Relaxed structures from a DFT study of Mg at the Σ5 (210)[001] symmetric tilt grain boundary in fcc Cu

They can include metastable forms and reference structures, such as a clean host or a free molecule. Learned potentials proposed many of the starting structures, and made any amorphous part.

A bicrystal and its third vector (Cu179Mg), relaxed in r2SCAN:
180
Lattice="10.727 0 0 3.5757 7.9954 0.0002 0.0001 0.0005 24.7438" pbc="T T T"
Cu 2.682 3.894 0
Cu 6.258 3.893 0
Cu 9.833 3.894 0
Cu 4.47 7.89 0
Cu 8.045 7.89 0
Cu 11.621 7.889 0
Cu 4.468 2.347 1.133
Cu 8.044 2.348 1.133
Cu 11.62 2.348 1.133
Cu 6.256 6.345 1.133
Cu 9.832 6.345 1.134
Cu 13.408 6.344 1.134
Cu 2.68 0.759 1.671
Cu 6.256 0.759 1.669
Cu 9.832 0.759 1.67
Cu 4.469 4.757 1.671
Cu 8.044 4.757 1.671
Cu 11.62 4.757 1.672
Cu 2.682 3.194 2.56
Cu 6.257 3.193 2.56
Cu 9.832 3.194 2.56
Cu 4.469 7.19 2.563
Cu 8.044 7.19 2.562
Cu 11.621 7.19 2.562
Cu 0.893 1.554 3.4
Cu 4.47 1.553 3.401
Cu 8.044 1.554 3.4
Cu 2.682 5.55 3.405
Cu 6.256 5.551 3.404
Cu 9.833 5.552 3.404
Cu 4.469 3.972 4.156
Cu 8.043 3.974 4.155
Cu 11.621 3.972 4.155
Cu 6.256 7.97 4.156
Cu 9.833 7.97 4.154
Cu 13.408 7.97 4.155
Cu 2.682 2.375 4.962
Cu 6.257 2.377 4.966
Cu 9.831 2.376 4.964
Cu 4.468 6.371 4.971
Cu 8.044 6.373 4.968
Cu 11.622 6.37 4.968
Cu 0.891 0.773 5.777
Cu 4.471 0.773 5.778
Cu 8.045 0.773 5.777
Cu 2.683 4.765 5.789
Cu 6.255 4.772 5.786
Cu 9.832 4.769 5.783
Cu 4.469 3.176 6.561
Cu 8.043 3.181 6.558
Cu 11.62 3.173 6.557
Cu 6.254 7.175 6.561
Cu 9.836 7.172 6.556
Cu 13.406 7.17 6.558
Cu 2.68 1.577 7.363
Cu 6.262 1.577 7.369
Cu 9.827 1.577 7.367
Cu 4.464 5.568 7.385
Cu 8.045 5.576 7.376
Cu 11.623 5.56 7.375
Cu 2.678 3.961 8.204
Cu 6.257 3.979 8.188
Cu 9.834 3.973 8.185
Cu 4.458 7.977 8.17
Cu 8.052 7.977 8.17
Cu 11.623 7.967 8.174
Cu 4.477 2.392 8.94
Cu 8.046 2.398 8.943
Cu 11.609 2.394 8.941
Cu 6.25 6.404 8.948
Cu 9.855 6.385 8.937
Cu 13.39 6.377 8.944
Cu 2.676 0.787 9.758
Cu 6.285 0.753 9.769
Cu 9.807 0.755 9.766
Cu 4.464 4.735 9.795
Cu 11.619 4.74 9.805
Cu 8.048 4.775 9.772
Cu 4.433 7.183 10.6
Cu 8.073 7.196 10.596
Cu 2.679 3.16 10.722
Cu 6.297 3.2 10.655
Cu 9.793 3.215 10.665
Cu 11.627 7.179 10.694
Cu 0.815 1.628 11.217
Cu 4.542 1.63 11.217
Cu 8.05 1.591 11.235
Cu 2.686 5.58 11.234
Cu 6.258 5.588 11.221
Cu 9.825 5.611 11.232
Cu 6.233 0.037 12.371
Cu 9.858 0.027 12.371
Mg 2.677 0.101 12.371
Cu 4.499 4.042 12.371
Cu 8.038 4.061 12.372
Cu 11.591 4.05 12.371
Cu 0.815 1.629 13.526
Cu 4.542 1.631 13.526
Cu 8.05 1.592 13.507
Cu 2.686 5.581 13.509
Cu 6.258 5.589 13.522
Cu 9.825 5.612 13.511
Cu 2.679 3.161 14.021
Cu 11.627 7.18 14.049
Cu 6.297 3.201 14.088
Cu 9.793 3.216 14.077
Cu 4.433 7.184 14.143
Cu 8.073 7.197 14.147
Cu 4.464 4.736 14.947
Cu 11.619 4.741 14.937
Cu 2.677 0.788 14.984
Cu 6.285 0.754 14.973
Cu 9.807 0.756 14.977
Cu 8.048 4.776 14.971
Cu 4.477 2.393 15.803
Cu 8.046 2.399 15.8
Cu 11.609 2.395 15.802
Cu 6.25 6.405 15.795
Cu 9.855 6.386 15.806
Cu 13.39 6.378 15.799
Cu 2.678 3.962 16.539
Cu 6.257 3.98 16.555
Cu 9.834 3.974 16.558
Cu 4.458 7.978 16.573
Cu 8.052 7.978 16.573
Cu 11.623 7.968 16.569
Cu 2.68 1.578 17.38
Cu 6.262 1.578 17.373
Cu 9.827 1.578 17.376
Cu 4.464 5.57 17.358
Cu 8.045 5.577 17.367
Cu 11.623 5.561 17.368
Cu 4.469 3.177 18.182
Cu 8.043 3.182 18.185
Cu 11.62 3.174 18.186
Cu 6.254 7.176 18.182
Cu 9.836 7.173 18.187
Cu 13.406 7.171 18.185
Cu 0.891 0.774 18.966
Cu 4.471 0.774 18.965
Cu 8.045 0.774 18.966
Cu 2.683 4.765 18.954
Cu 6.255 4.773 18.957
Cu 9.832 4.77 18.96
Cu 2.682 2.376 19.781
Cu 6.257 2.378 19.777
Cu 9.831 2.377 19.779
Cu 4.468 6.372 19.772
Cu 8.044 6.374 19.774
Cu 11.622 6.371 19.775
Cu 4.469 3.973 20.586
Cu 8.043 3.975 20.588
Cu 11.621 3.973 20.588
Cu 6.256 7.971 20.587
Cu 9.833 7.971 20.589
Cu 13.408 7.971 20.588
Cu 0.893 1.555 21.342
Cu 4.47 1.554 21.342
Cu 8.044 1.555 21.342
Cu 2.682 5.551 21.337
Cu 6.256 5.552 21.339
Cu 9.833 5.552 21.339
Cu 2.682 3.195 22.183
Cu 6.257 3.194 22.182
Cu 9.832 3.195 22.183
Cu 4.469 7.191 22.18
Cu 8.044 7.191 22.181
Cu 11.621 7.191 22.181
Cu 2.681 0.76 23.072
Cu 6.256 0.76 23.074
Cu 9.832 0.76 23.073
Cu 4.469 4.758 23.072
Cu 8.044 4.758 23.071
Cu 11.62 4.758 23.071
Cu 4.468 2.348 23.61
Cu 8.044 2.349 23.61
Cu 11.62 2.349 23.61
Cu 6.256 6.346 23.609
Cu 9.832 6.346 23.609
Cu 13.408 6.345 23.609

A bicrystal and its third vector (Cu59Mg), relaxed in r2SCAN:
60
Lattice="5.3635 -3.9977 -0.0002 1.7878 3.9977 0.0002 0.0001 0.0012 24.9145" pbc="T T T"
Cu 0.888 -0.083 0
Cu 4.464 -0.082 0
Cu 2.678 -1.632 1.135
Cu 6.254 -1.632 1.135
Cu 4.466 -3.221 1.678
Cu 2.678 0.777 1.679
Cu 4.467 -0.785 2.565
Cu 2.679 3.213 2.565
Cu 0.892 1.574 3.407
Cu 4.467 1.574 3.406
Cu 2.68 -0.007 4.164
Cu 6.256 -0.007 4.165
Cu 4.468 -1.605 4.975
Cu 2.681 2.394 4.974
Cu 0.895 0.791 5.79
Cu 4.468 0.789 5.786
Cu 2.681 -0.808 6.571
Cu 6.259 -0.805 6.57
Cu 4.468 -2.403 7.381
Cu 2.685 1.591 7.382
Cu 0.901 -0.012 8.188
Cu 4.466 0 8.179
Cu 2.679 -1.583 8.979
Cu 6.264 -1.599 8.955
Cu 4.488 -3.223 9.766
Cu 2.67 0.791 9.809
Cu 4.507 -0.752 10.594
Cu 2.645 3.176 10.68
Cu 0.808 1.627 11.289
Cu 4.566 1.635 11.276
Cu 6.244 0.021 12.457
Mg 2.702 0.124 12.457
Cu 0.808 1.627 13.625
Cu 4.566 1.634 13.639
Cu 2.645 3.176 14.234
Cu 4.506 -0.752 14.321
Cu 4.488 -3.223 15.148
Cu 2.669 0.791 15.106
Cu 2.679 -1.583 15.936
Cu 6.264 -1.599 15.96
Cu 0.902 -0.012 16.726
Cu 4.466 0 16.736
Cu 4.469 -2.403 17.534
Cu 2.685 1.591 17.533
Cu 2.681 -0.808 18.344
Cu 6.259 -0.805 18.344
Cu 0.895 0.791 19.125
Cu 4.468 0.79 19.129
Cu 4.468 -1.604 19.94
Cu 2.681 2.394 19.941
Cu 6.256 -0.006 20.75
Cu 2.68 -0.007 20.751
Cu 0.892 1.574 21.508
Cu 4.468 1.574 21.509
Cu 4.467 -0.785 22.35
Cu 2.679 3.213 22.35
Cu 4.466 -3.22 23.236
Cu 2.679 0.778 23.236
Cu 2.678 -1.631 23.78
Cu 6.255 -1.632 23.78

A bicrystal and its third vector (Cu29Mg), relaxed in r2SCAN:
{"group": "Amm2", "cell": {"a": 25.152, "b": 3.576, "c": 7.995}, "sites": [["Cu", "2a", 0, 0, 0.7396], ["Cu", "4c", 0.0451, 0, 0.0453], ["Cu", "4c", 0.067, 0, 0.3467], ["Cu", "4c", 0.1022, 0, 0.6514], ["Cu", "4c", 0.1356, 0, 0.9468], ["Cu", "4c", 0.1658, 0, 0.2489], ["Cu", "4c", 0.1982, 0, 0.5493], ["Cu", "4c", 0.2304, 0, 0.8486], ["Cu", "4c", 0.2617, 0, 0.1486], ["Cu", "4c", 0.294, 0, 0.4489], ["Cu", "4c", 0.3256, 0, 0.7493], ["Cu", "4c", 0.3573, 0, 0.0502], ["Cu", "4c", 0.3902, 0, 0.3485], ["Cu", "4c", 0.4218, 0, 0.6517], ["Cu", "4c", 0.4508, 0, 0.9561], ["Mg", "2b", 0.5, 0, 0.2597]]}
